Relaxed point defects in Ti2Mo2C3 (C2/m)

Each is one defect in a periodic cell, named by the atoms that it adds and removes. Nearby atoms may have rearranged, and its site needn't be the most stable one. Unless it was free, the lattice is the bulk crystal's, which may come from another functional.

As in place of one C atom (AsC29Mo20Ti20), relaxed in LDA:
70
Lattice="-3.9389 7.5085 -5.1151 -3.9389 -7.5085 -5.1151 -9.916 0 -0.0269" pbc="T T T"
Ti -14.183 0 -9.628
C -15.526 -1.526 -8.99
C -10.634 0 -8.98
C -15.526 1.526 -8.99
Mo -11.924 -1.505 -8.373
Mo -11.924 1.505 -8.373
Mo -6.791 0 -8.206
Mo -14.801 -4.5 -7.002
Mo -9.82 -2.989 -6.999
Mo -14.767 -1.521 -6.99
Mo -9.832 0 -6.999
Mo -14.767 1.521 -6.99
Mo -9.82 2.989 -6.999
Mo -14.801 4.5 -7.002
C -11.079 -4.46 -6.398
C -6.165 -2.998 -6.37
C -11.125 -1.497 -6.397
C -11.125 1.497 -6.397
C -6.165 2.998 -6.37
C -11.079 4.46 -6.398
C -6.118 0 -6.293
Ti -12.361 -5.882 -5.806
Ti -7.553 -4.483 -5.764
Ti -12.483 -2.99 -5.772
Ti -12.495 0 -5.795
Ti -12.483 2.99 -5.772
Ti -7.553 4.483 -5.764
Ti -12.361 5.882 -5.806
Ti -7.523 -1.498 -5.734
Ti -7.523 1.498 -5.734
C -8.897 -5.998 -5.129
C -3.939 -4.494 -5.115
C -8.897 -2.981 -5.129
C -3.939 -1.508 -5.115
C -8.897 0 -5.129
C -3.939 1.508 -5.115
C -8.897 2.981 -5.129
C -3.939 4.494 -5.115
C -8.897 5.998 -5.129
Ti -5.432 -5.882 -4.452
Ti -10.241 -4.483 -4.493
Ti -5.311 -2.99 -4.485
Ti -10.271 -1.498 -4.523
Ti -5.299 0 -4.462
Ti -10.271 1.498 -4.523
Ti -5.311 2.99 -4.485
Ti -10.241 4.483 -4.493
Ti -5.432 5.882 -4.452
C -11.676 0 -3.964
C -6.715 -4.46 -3.859
C -11.629 -2.998 -3.887
C -6.669 -1.497 -3.86
C -6.669 1.497 -3.86
C -11.629 2.998 -3.887
C -6.715 4.46 -3.859
Mo -2.992 -4.5 -3.255
Mo -7.974 -2.989 -3.258
Mo -3.027 -1.521 -3.267
Mo -7.962 0 -3.258
Mo -3.027 1.521 -3.267
Mo -7.974 2.989 -3.258
Mo -2.992 4.5 -3.255
Mo -11.003 0 -2.051
Mo -5.87 -1.505 -1.884
Mo -5.87 1.505 -1.884
C -2.268 -1.526 -1.267
C -7.16 0 -1.277
C -2.268 1.526 -1.267
Ti -3.61 0 -0.629
As 0 0 0
